Relaxed structures from a DFT study of one K atom on free-standing monolayer 1H-MoS2 with two S vacancies, one in each face and as close as they can be

They can include metastable forms and reference structures, such as a clean host or a free molecule. Learned potentials proposed many of the starting structures, and made any amorphous part.

A slab (KMo27S52, net moment 1 μB), relaxed in r2SCAN+rVV10:
80
Lattice="14.2758 8.2421 0 -14.2758 8.2421 0 0 0 17" pbc="T T F"
S -1.548 2.618 5.744
S 1.544 2.615 5.745
S -6.345 5.493 5.721
S -3.164 5.46 5.722
S -0.001 5.451 5.731
S 3.161 5.459 5.722
S 6.342 5.493 5.721
S 9.532 5.502 5.718
S -11.187 8.239 5.707
S -7.951 8.242 5.718
S -4.755 8.239 5.723
S -1.587 8.239 5.719
S 1.584 8.238 5.719
S 4.753 8.238 5.723
S 7.949 8.241 5.718
S 11.185 8.241 5.708
S -9.529 10.977 5.721
S -6.343 10.987 5.719
S -3.152 11.018 5.718
S -0.001 11.014 5.717
S 3.15 11.017 5.718
S 6.341 10.987 5.719
S 9.526 10.977 5.721
S 4.743 13.743 5.718
S -1.518 13.849 5.719
S 1.518 13.847 5.718
Mo -3.163 3.619 7.277
Mo -0.002 3.595 7.28
Mo 3.159 3.618 7.277
Mo -11.13 6.43 7.272
Mo -7.941 6.41 7.273
Mo -4.751 6.399 7.277
Mo -1.589 6.395 7.273
Mo 1.586 6.395 7.273
Mo 4.748 6.398 7.277
Mo 7.939 6.41 7.273
Mo 11.129 6.431 7.272
Mo -12.785 8.994 7.278
Mo 12.782 9.001 7.278
Mo -9.547 9.151 7.274
Mo -6.352 9.153 7.273
Mo -3.166 9.172 7.272
Mo -0.001 9.168 7.27
Mo 3.164 9.172 7.272
Mo 6.35 9.153 7.273
Mo 9.544 9.152 7.274
Mo -7.935 11.899 7.274
Mo -4.751 11.913 7.272
Mo 4.749 11.913 7.272
Mo 7.932 11.899 7.274
Mo -1.561 11.952 7.27
Mo 1.559 11.952 7.27
Mo 0.004 14.874 7.27
S -1.561 2.614 8.815
S 1.557 2.611 8.814
S -6.348 5.493 8.827
S -3.163 5.463 8.83
S -0.001 5.472 8.815
S 3.16 5.462 8.83
S 6.346 5.492 8.827
S -11.181 8.233 8.841
S -7.95 8.241 8.828
S -4.755 8.244 8.824
S -1.587 8.244 8.822
S 1.584 8.244 8.822
S 4.752 8.243 8.824
S 7.948 8.241 8.828
S 11.179 8.235 8.84
S -9.523 10.975 8.828
S -6.341 10.988 8.826
S -3.151 11.02 8.824
S -0.001 11.014 8.823
S 3.149 11.019 8.824
S 6.339 10.987 8.826
S 9.52 10.976 8.828
S -4.743 13.742 8.825
S 4.742 13.742 8.826
S -1.517 13.848 8.822
S 1.517 13.846 8.823
K 0.001 3.634 11.293

A slab (KMo27S52, net moment 1 μB), relaxed in r2SCAN+rVV10:
80
Lattice="14.2758 8.2421 0 -14.2758 8.2421 0 0 0 17" pbc="T T F"
S -1.56 2.713 6.057
S 1.52 2.657 6.077
S -4.752 2.769 6.082
S 4.734 2.756 6.087
S -9.53 5.522 6.08
S -6.35 5.523 6.085
S -3.172 5.506 6.082
S -0.004 5.502 6.081
S 3.157 5.479 6.087
S 6.346 5.514 6.088
S 9.545 5.535 6.084
S -11.228 8.262 6.073
S -7.97 8.272 6.087
S -4.764 8.275 6.089
S -1.589 8.268 6.085
S 1.587 8.259 6.085
S 4.761 8.255 6.089
S 7.962 8.27 6.084
S 11.211 8.288 6.08
S -6.346 11.017 6.088
S -3.151 11.042 6.085
S 0.002 11.023 6.083
S 3.161 11.02 6.082
S 6.344 11.009 6.085
S 1.552 13.815 6.056
S -1.508 13.852 6.083
Mo 1.393 0.813 7.615
Mo -1.429 0.928 7.602
Mo -0.015 3.649 7.627
Mo 3.14 3.634 7.639
Mo -6.344 3.687 7.638
Mo -3.163 3.666 7.634
Mo 6.334 3.68 7.641
Mo -11.138 6.439 7.628
Mo -7.947 6.437 7.637
Mo -4.758 6.434 7.639
Mo -1.588 6.425 7.637
Mo 1.579 6.417 7.637
Mo 4.749 6.415 7.64
Mo 7.949 6.437 7.638
Mo 11.155 6.466 7.627
Mo -9.576 9.178 7.639
Mo -6.364 9.184 7.64
Mo -3.17 9.199 7.64
Mo 0.001 9.184 7.639
Mo 3.171 9.182 7.639
Mo 6.358 9.175 7.639
Mo 9.56 9.191 7.634
Mo -4.746 11.944 7.638
Mo 1.574 11.949 7.635
Mo 4.75 11.931 7.637
Mo -1.554 11.967 7.636
Mo 0.084 14.829 7.605
S 1.508 2.642 9.179
S -1.55 2.691 9.187
S -4.75 2.769 9.189
S 4.734 2.756 9.192
S -9.536 5.525 9.187
S -6.351 5.523 9.191
S -3.169 5.502 9.191
S -0.005 5.494 9.186
S 3.154 5.479 9.19
S 6.349 5.516 9.191
S 9.553 5.54 9.183
S -11.247 8.259 9.183
S -7.971 8.27 9.191
S -4.763 8.274 9.19
S -1.589 8.265 9.191
S 1.586 8.257 9.191
S 4.761 8.256 9.19
S 7.966 8.269 9.19
S 11.236 8.293 9.167
S -6.344 11.018 9.191
S -3.15 11.044 9.19
S 0.003 11.024 9.19
S 3.16 11.024 9.192
S 6.343 11.011 9.191
S 1.54 13.834 9.191
S -1.493 13.871 9.166
K 14.239 8.249 10.944
